Relaxed structures from a DFT study of EtOH adsorbed on Si(110), with one H on each top Si atom

They can include metastable forms and reference structures, such as a clean host or a free molecule. Learned potentials proposed many of the starting structures, and made any amorphous part.

A slab (C2H30OSi60), relaxed in r2SCAN+rVV10 with the first 24 atoms held:
93
Lattice="11.531 0 0 0 10.8715 0 0 0 31" pbc="T T F"
H 0 0.874 5
H 3.844 0.874 5
H 7.687 0.874 5
H 1.922 3.203 5
H 5.766 3.203 5
H 9.609 3.203 5
H 0 6.309 5
H 3.844 6.309 5
H 7.687 6.309 5
H 1.922 8.639 5
H 5.766 8.639 5
H 9.609 8.639 5
Si 0 0 6.214
Si 3.844 0 6.214
Si 7.687 0 6.214
Si 1.922 4.077 6.214
Si 5.766 4.077 6.214
Si 9.609 4.077 6.214
Si 0 5.436 6.214
Si 3.844 5.436 6.214
Si 7.687 5.436 6.214
Si 1.922 9.513 6.214
Si 5.766 9.513 6.214
Si 9.609 9.513 6.214
Si 0 1.358 8.129
Si 3.844 1.359 8.129
Si 7.687 1.359 8.129
Si 1.922 2.718 8.129
Si 5.766 2.717 8.126
Si 9.61 2.717 8.129
Si 0 6.795 8.129
Si 3.843 6.796 8.128
Si 7.688 6.797 8.127
Si 1.922 8.155 8.129
Si 5.765 8.154 8.129
Si 9.61 8.155 8.129
Si 0.001 -0.001 10.049
Si 1.922 4.077 10.049
Si 5.765 4.078 10.041
Si 9.61 4.077 10.047
Si 0.001 5.436 10.049
Si 3.844 5.436 10.045
Si 7.687 5.434 10.043
Si 1.923 9.512 10.05
Si 5.765 9.512 10.05
Si 9.608 9.513 10.049
Si 3.844 0.002 10.051
Si 7.686 0.001 10.05
Si 0.002 1.36 11.968
Si 3.849 1.365 11.969
Si 7.682 1.365 11.968
Si 1.924 2.72 11.971
Si 5.766 2.734 11.967
Si 9.61 2.716 11.966
Si 0.001 6.795 11.969
Si 3.843 6.785 11.97
Si 7.686 6.792 11.963
Si 5.763 8.149 11.967
Si 1.925 8.152 11.969
Si 9.608 8.152 11.968
Si 1.923 4.085 13.884
Si 5.759 4.085 13.894
Si 9.614 4.083 13.876
Si 0.002 5.428 13.88
Si 3.841 5.431 13.893
Si 7.689 5.42 13.87
Si 1.924 9.521 13.878
Si 5.766 9.52 13.876
Si 9.608 9.524 13.877
Si 0.001 10.863 13.878
Si 3.845 10.866 13.879
Si 7.686 10.867 13.878
H 0 0.864 15.092
H 3.849 0.864 15.096
H 7.683 0.864 15.095
H 1.916 3.209 15.095
H 5.773 3.153 15.057
H 9.611 3.209 15.09
H 3.822 6.33 15.085
H 7.718 6.32 15.068
H 11.527 6.302 15.093
H 5.768 8.648 15.093
H 1.924 8.651 15.094
H 9.605 8.652 15.092
H 6.135 6.109 16.587
H 7.454 4.175 16.696
O 5.733 5.319 16.962
H 5.535 2.745 17.415
C 6.772 4.499 17.496
C 6.125 3.3 18.146
H 7.364 5.062 18.228
H 6.885 2.633 18.556
H 5.463 3.615 18.953

A slab (C2H30OSi60), relaxed in r2SCAN+rVV10 with the first 24 atoms held:
93
Lattice="11.531 0 0 0 10.8715 0 0 0 31" pbc="T T F"
H 0 0.874 5
H 3.844 0.874 5
H 7.687 0.874 5
H 1.922 3.203 5
H 5.766 3.203 5
H 9.609 3.203 5
H 0 6.309 5
H 3.844 6.309 5
H 7.687 6.309 5
H 1.922 8.639 5
H 5.766 8.639 5
H 9.609 8.639 5
Si 0 0 6.214
Si 3.844 0 6.214
Si 7.687 0 6.214
Si 1.922 4.077 6.214
Si 5.766 4.077 6.214
Si 9.609 4.077 6.214
Si 0 5.436 6.214
Si 3.844 5.436 6.214
Si 7.687 5.436 6.214
Si 1.922 9.513 6.214
Si 5.766 9.513 6.214
Si 9.609 9.513 6.214
Si 0 1.359 8.129
Si 3.844 1.36 8.128
Si 7.688 1.36 8.128
Si 1.922 2.718 8.129
Si 5.766 2.719 8.129
Si 9.61 2.718 8.129
Si 0 6.795 8.129
Si 3.844 6.794 8.129
Si 7.688 6.794 8.13
Si 1.922 8.153 8.127
Si 5.766 8.153 8.129
Si 9.61 8.153 8.127
Si 0 0.001 10.049
Si 3.844 0.001 10.047
Si 7.688 0.001 10.046
Si 5.766 4.078 10.047
Si 0 5.436 10.05
Si 3.842 5.434 10.049
Si 7.69 5.434 10.049
Si 1.922 9.515 10.042
Si 5.766 9.514 10.047
Si 9.61 9.515 10.042
Si 1.92 4.074 10.052
Si 9.612 4.074 10.052
Si 0.001 1.335 11.987
Si 3.844 1.361 11.967
Si 7.689 1.361 11.965
Si 1.915 2.711 11.971
Si 5.766 2.719 11.966
Si 9.618 2.71 11.971
Si 0 6.802 11.966
Si 3.843 6.797 11.965
Si 7.69 6.797 11.966
Si 1.923 8.161 11.962
Si 5.766 8.153 11.966
Si 9.609 8.162 11.963
Si 1.921 4.085 13.878
Si 5.766 4.087 13.876
Si 9.611 4.084 13.878
Si 0 5.431 13.874
Si 3.843 5.428 13.875
Si 7.689 5.428 13.876
Si 1.931 9.517 13.88
Si 5.766 9.522 13.876
Si 9.604 9.516 13.882
Si 0.002 10.848 13.918
Si 3.847 10.866 13.877
Si 7.687 10.864 13.873
H 0.004 0.891 15.096
H 3.848 0.866 15.091
H 7.68 0.87 15.084
H 1.919 3.219 15.097
H 5.766 3.215 15.091
H 9.614 3.217 15.098
H 3.843 6.298 15.091
H 7.69 6.298 15.093
H 11.529 6.305 15.092
H 1.994 8.601 15.059
H 5.768 8.65 15.091
H 9.552 8.605 15.064
H 0.487 8.499 16.718
H 9.486 0.025 16.843
O 0.11 9.373 16.858
H 9.834 8.497 17.404
C 10.538 9.26 17.759
C 9.863 10.607 17.826
H 10.57 0.498 18.157
H 9.025 10.582 18.523
H 10.891 8.957 18.752

A slab (C2H30OSi60), relaxed in r2SCAN+rVV10 with the first 24 atoms held:
93
Lattice="11.531 0 0 0 10.8715 0 0 0 31" pbc="T T F"
H 0 0.874 5
H 3.844 0.874 5
H 7.687 0.874 5
H 1.922 3.203 5
H 5.766 3.203 5
H 9.609 3.203 5
H 0 6.309 5
H 3.844 6.309 5
H 7.687 6.309 5
H 1.922 8.639 5
H 5.766 8.639 5
H 9.609 8.639 5
Si 0 0 6.214
Si 3.844 0 6.214
Si 7.687 0 6.214
Si 1.922 4.077 6.214
Si 5.766 4.077 6.214
Si 9.609 4.077 6.214
Si 0 5.436 6.214
Si 3.844 5.436 6.214
Si 7.687 5.436 6.214
Si 1.922 9.513 6.214
Si 5.766 9.513 6.214
Si 9.609 9.513 6.214
Si 0 1.358 8.129
Si 3.843 1.358 8.129
Si 7.688 1.359 8.129
Si 1.921 2.718 8.129
Si 5.765 2.716 8.127
Si 9.61 2.717 8.127
Si 0 6.796 8.129
Si 3.843 6.796 8.128
Si 7.687 6.796 8.126
Si 1.922 8.155 8.129
Si 5.766 8.155 8.129
Si 9.609 8.155 8.129
Si 3.844 0 10.049
Si 7.688 0.001 10.049
Si 11.529 0.001 10.05
Si 1.921 4.077 10.048
Si 5.766 4.079 10.042
Si 9.609 4.077 10.045
Si -0.001 5.437 10.049
Si 3.843 5.436 10.047
Si 7.688 5.435 10.041
Si 1.921 9.514 10.049
Si 5.766 9.512 10.05
Si 9.608 9.511 10.051
Si 3.844 1.361 11.968
Si 7.69 1.365 11.967
Si 11.528 1.362 11.969
Si 1.921 2.718 11.969
Si 5.766 2.721 11.962
Si 9.61 2.729 11.97
Si 3.843 6.797 11.966
Si 7.687 6.779 11.967
Si 11.529 6.793 11.971
Si 5.771 8.148 11.968
Si 9.604 8.149 11.969
Si 1.919 8.154 11.968
Si 1.919 4.085 13.88
Si 5.763 4.094 13.869
Si 9.611 4.082 13.893
Si 3.838 5.431 13.876
Si 7.693 5.428 13.894
Si 11.529 5.428 13.884
Si 1.921 9.522 13.877
Si 5.767 9.519 13.877
Si 9.607 9.52 13.879
Si 3.845 10.862 13.877
Si 7.687 10.865 13.876
Si 11.529 10.864 13.878
H 3.847 0.861 15.092
H 7.685 0.866 15.092
H 11.528 0.863 15.094
H 1.926 3.212 15.093
H 5.733 3.192 15.066
H 9.63 3.182 15.083
H 0.005 6.305 15.095
H 3.843 6.304 15.09
H 7.678 6.361 15.057
H 1.922 8.65 15.092
H 5.77 8.649 15.095
H 9.604 8.65 15.096
H 7.31 3.402 16.554
H 6.008 5.341 16.704
O 7.721 4.18 16.945
H 7.939 6.748 17.428
C 6.691 5.001 17.496
H 6.099 4.433 18.224
C 7.352 6.185 18.156
H 6.602 6.851 18.584
H 8.021 5.854 18.952

A slab (C2H30OSi60), relaxed in r2SCAN+rVV10 with the first 24 atoms held:
93
Lattice="11.531 0 0 0 10.8715 0 0 0 31" pbc="T T F"
H 0 0.874 5
H 3.844 0.874 5
H 7.687 0.874 5
H 1.922 3.203 5
H 5.766 3.203 5
H 9.609 3.203 5
H 0 6.309 5
H 3.844 6.309 5
H 7.687 6.309 5
H 1.922 8.639 5
H 5.766 8.639 5
H 9.609 8.639 5
Si 0 0 6.214
Si 3.844 0 6.214
Si 7.687 0 6.214
Si 1.922 4.077 6.214
Si 5.766 4.077 6.214
Si 9.609 4.077 6.214
Si 0 5.436 6.214
Si 3.844 5.436 6.214
Si 7.687 5.436 6.214
Si 1.922 9.513 6.214
Si 5.766 9.513 6.214
Si 9.609 9.513 6.214
Si 0 1.359 8.129
Si 3.843 1.358 8.129
Si 7.688 1.358 8.129
Si 1.922 2.717 8.127
Si 5.766 2.717 8.129
Si 9.609 2.717 8.127
Si 0 6.795 8.129
Si 3.844 6.797 8.127
Si 7.688 6.796 8.129
Si 1.921 8.154 8.129
Si 5.766 8.155 8.129
Si 9.61 8.154 8.129
Si 0 0.001 10.05
Si 1.921 4.079 10.041
Si 5.766 4.078 10.047
Si 9.61 4.079 10.043
Si 0 5.437 10.048
Si 3.844 5.437 10.045
Si 7.688 5.437 10.047
Si 5.766 9.515 10.047
Si 3.842 10.87 10.049
Si 7.69 10.87 10.049
Si 1.92 9.51 10.052
Si 9.612 9.51 10.052
Si 0.001 1.367 11.966
Si 3.842 1.362 11.967
Si 7.69 1.362 11.966
Si 1.923 2.727 11.963
Si 5.766 2.718 11.967
Si 9.609 2.725 11.964
Si 0 6.771 11.984
Si 3.843 6.798 11.964
Si 7.688 6.796 11.968
Si 1.914 8.146 11.97
Si 9.617 8.146 11.971
Si 5.766 8.155 11.965
Si 1.928 4.083 13.881
Si 5.766 4.086 13.876
Si 9.603 4.083 13.882
Si 0 5.415 13.917
Si 3.847 5.429 13.871
Si 7.686 5.43 13.878
Si 1.921 9.52 13.878
Si 5.765 9.523 13.876
Si 9.61 9.521 13.878
Si 0.001 10.866 13.874
Si 3.842 10.864 13.876
Si 7.688 10.864 13.875
H 0.002 0.868 15.092
H 3.841 0.863 15.093
H 7.688 0.863 15.091
H 1.981 3.172 15.063
H 5.763 3.215 15.091
H 9.546 3.17 15.064
H 3.855 6.308 15.081
H 7.683 6.303 15.091
H 11.527 6.333 15.091
H 1.919 8.652 15.097
H 5.766 8.651 15.091
H 9.613 8.655 15.097
H 11.096 3.084 16.744
H 2.047 5.54 16.796
O 11.456 3.969 16.86
H 1.757 3.144 17.402
C 1.039 3.897 17.751
C 1.685 5.261 17.787
H 0.965 6.014 18.11
H 2.53 5.266 18.477
H 0.703 3.604 18.753
